Relaxed structures: In0.1875Al0.75Ga0.0625As/GaAs0.8125P0.1875 on GaAs(001)

Each layer is strained to the substrate's lattice, and an alloy is one quasirandom cell.

A superlattice of the two layers (Al18As44Ga26In4P4), relaxed in r2SCAN:
96
Lattice="7.9917 0 0 0 7.9917 0 0 0 34.2006" pbc="T T T"
Al 4 4.039 0.707
Al 4 7.948 0.748
In 7.986 0.003 0.785
Ga 7.988 3.996 0.763
As 2.027 3.995 2.154
As 5.965 4.002 2.172
As 2.106 0.002 2.278
As 5.884 7.986 2.297
Al 2.04 2.032 3.636
Al 5.951 2.031 3.645
Al 2.027 5.961 3.613
Al 5.96 5.96 3.652
As 0.004 2.096 4.996
As 0.017 5.894 4.981
As 3.991 2.008 5.128
As 3.971 5.98 5.094
Al 0.024 4.007 6.517
Al 3.978 4.01 6.53
In 0.025 7.981 6.523
Al 3.971 7.974 6.534
As 5.99 4.094 7.889
As 2.01 3.995 7.985
As 5.896 7.892 8.005
As 2.096 0.003 8.102
Al 2.034 2.034 9.469
In 5.955 2.034 9.465
Al 2.03 5.959 9.464
Al 5.96 5.954 9.461
As 7.99 5.896 10.824
As 0.096 2.09 10.918
As 3.995 5.972 10.948
As 3.894 2.011 11.043
Ga 0.017 4.016 12.389
Al 3.98 4.012 12.425
In 0.016 7.964 12.392
Al 3.979 7.969 12.4
As 6.002 3.998 13.82
As 1.991 4.017 13.857
As 2.095 7.975 13.938
As 5.898 7.989 13.9
Al 2.003 2.017 15.286
Al 5.988 2.016 15.276
Al 2.008 5.977 15.316
Al 5.982 5.976 15.276
As 3.999 2.021 16.704
As 7.989 1.998 16.698
As 4.005 5.97 16.718
As 7.981 5.994 16.691
Ga 3.999 0.003 18.105
Ga 3.999 3.992 18.147
Ga 7.988 4.005 18.123
Ga 7.988 7.983 18.121
As 1.995 4.004 19.542
As 5.996 4.003 19.55
As 2.004 7.984 19.527
As 5.987 7.986 19.535
Ga 1.993 1.995 20.931
Ga 5.998 1.995 20.938
Ga 2.038 5.997 20.968
Ga 5.954 5.997 20.972
As 3.994 1.998 22.332
P 3.995 5.995 22.33
As 0.002 1.996 22.356
As 0 5.996 22.352
Ga 3.995 4.042 23.697
Ga 3.995 7.946 23.697
Ga 0 3.999 23.767
Ga 0 7.989 23.768
As 2.023 4.003 25.148
As 5.969 4.003 25.147
As 2.021 7.985 25.145
As 5.97 7.985 25.144
Ga 2.052 1.996 26.555
Ga 5.939 1.996 26.555
Ga 2.046 5.997 26.565
Ga 5.946 5.997 26.565
As 0 1.998 27.93
P 3.996 1.991 27.92
As 0 5.995 27.929
P 3.996 6.002 27.92
Ga 3.996 3.997 29.221
Ga 3.996 0 29.258
Ga 0.001 4.004 29.342
Ga 0.001 7.985 29.344
As 2.044 4.006 30.69
As 5.948 4.007 30.687
As 2.023 7.985 30.721
As 5.969 7.985 30.718
Ga 2.032 2.014 32.102
Ga 5.96 2.014 32.096
Ga 2.069 5.982 32.14
Ga 5.923 5.982 32.137
As 7.989 2.086 33.455
As 7.99 5.908 33.461
As 4 1.99 33.559
P 3.998 6.002 33.555
